Relaxed structures from a DFT study of the aqueous cleavage of the Si-N bond of Si(OSiH3)2(OH)-NHSiH3 (a cluster model of silicon oxynitride) by HF; 3 further explicit waters

They can include metastable forms and fragments. Learned potentials proposed many of the starting structures.

The reactants' complex (1 F, 18 H, 1 N, 6 O and 4 Si atoms, singlet), relaxed in B3LYP-D4 in a continuum of water:
30
pbc="F F F"
O 0.359 -2.105 -0.263
Si 0.22 -0.754 0.614
O 1.386 0.339 0.194
Si 2.809 0.864 0.875
O -1.195 0.016 0.298
Si -1.938 1.494 0.451
N 0.322 -1.183 2.258
Si -0.179 -0.3 3.663
F 1.102 -2.022 -2.758
O -2.583 -1.169 -1.944
O 0.468 1.726 -2.113
O -0.47 -0.402 -3.401
H 0.672 -2.082 -1.206
H 3.743 -0.275 1.035
H 3.376 1.871 -0.048
H 2.534 1.474 2.197
H -2.623 1.79 -0.826
H -0.932 2.535 0.756
H -2.93 1.412 1.546
H 0.753 -2.093 2.434
H -1.353 -0.917 4.331
H -0.545 1.064 3.212
H 0.922 -0.215 4.654
H 0.346 -1.237 -3.106
H -2.197 -0.978 -1.067
H -2.687 -2.133 -1.969
H 0.906 1.318 -1.338
H 1.175 2.184 -2.594
H -0.154 0.444 -2.965
H -1.307 -0.666 -2.92

The products' complex (1 F, 18 H, 1 N, 6 O and 4 Si atoms, singlet), relaxed in B3LYP-D4 in a continuum of water:
30
pbc="F F F"
O -1.081 -0.675 -0.529
Si -1.159 0.811 -1.048
O 0.141 1.304 -1.904
Si 1.751 1.106 -2.191
O -1.409 1.888 0.155
Si -1.178 3.453 0.62
N 0.209 -1.186 1.75
Si 0.804 0.359 2.493
F -2.405 1.016 -2.065
O 2.195 -2.698 0.426
O -3.209 -2.3 -0.332
O 0.575 -2.382 -1.744
H 0.999 -1.783 1.397
H 2.359 0.249 -1.146
H 2.393 2.441 -2.176
H 1.938 0.481 -3.522
H -1.608 4.376 -0.458
H -1.987 3.687 1.837
H 0.256 3.68 0.921
H -0.388 -0.991 0.875
H 1.461 1.091 1.396
H -0.378 1.067 3.017
H 1.75 -0.014 3.563
H -2.443 -1.67 -0.4
H 1.68 -2.632 -0.42
H -3.895 -1.801 0.135
H -0.349 -1.761 2.393
H 2.998 -2.178 0.273
H 0.072 -3.174 -1.985
H -0.091 -1.762 -1.33

An intermediate (1 F, 18 H, 1 N, 6 O and 4 Si atoms, singlet), relaxed in B3LYP-D4 in a continuum of water:
30
pbc="F F F"
O 0.503 2.017 -0.397
Si 0.724 0.631 0.506
O 1.108 -0.803 -0.249
Si 2.55 -1.627 -0.316
O 0.379 0.581 2.125
Si 1.215 0.673 3.544
N -1.178 0.264 0.208
Si -1.897 -1.045 1.229
F 2.373 1.007 0.789
O -0.985 2.346 -2.71
O -2.226 -0.08 -2.76
O -0.679 -2.279 -2.021
H -1.26 -1.554 -2.339
H 2.243 -2.928 -0.955
H 3.544 -0.901 -1.139
H 3.086 -1.861 1.044
H 2.268 -0.369 3.604
H 1.833 2.011 3.707
H 0.237 0.448 4.634
H -1.373 0.091 -0.789
H -2.375 -0.422 2.477
H -3.033 -1.609 0.468
H -0.877 -2.079 1.478
H -1.82 0.823 -2.807
H -0.355 2.464 -3.436
H -1.677 1.14 0.409
H -3.145 0.059 -2.489
H 1.296 2.569 -0.481
H -0.049 -1.822 -1.433
H -0.43 2.256 -1.901

An intermediate (1 F, 18 H, 1 N, 6 O and 4 Si atoms, singlet), relaxed in B3LYP-D4 in a continuum of water:
30
pbc="F F F"
O -1.325 1.211 -0.576
Si 0.099 0.94 0.292
O -0.298 -0.811 0.361
Si -0.856 -1.638 1.679
O 0.007 1.015 1.959
Si 0.295 2.147 3.111
N 1.616 0.555 -0.496
Si 2.559 -0.862 -0.121
F 0.461 2.64 0.193
O -2.959 -0.407 -1.968
O 0.871 -0.274 -3.159
O -0.816 -1.794 -1.936
H -1.441 2.139 -0.824
H -2.084 -1.029 2.246
H -1.2 -2.997 1.185
H 0.164 -1.779 2.743
H -0.645 3.291 3.002
H 1.688 2.655 3.037
H 0.095 1.491 4.426
H 2.19 1.378 -0.682
H 2.1 -2.056 -0.87
H 2.562 -1.2 1.324
H 3.957 -0.569 -0.531
H -1.742 -1.366 -2.057
H -2.476 0.243 -1.39
H -3.676 -0.767 -1.422
H 1.154 0.162 -2.315
H 0.442 0.423 -3.68
H -0.559 -1.475 -0.985
H -0.184 -1.266 -2.546
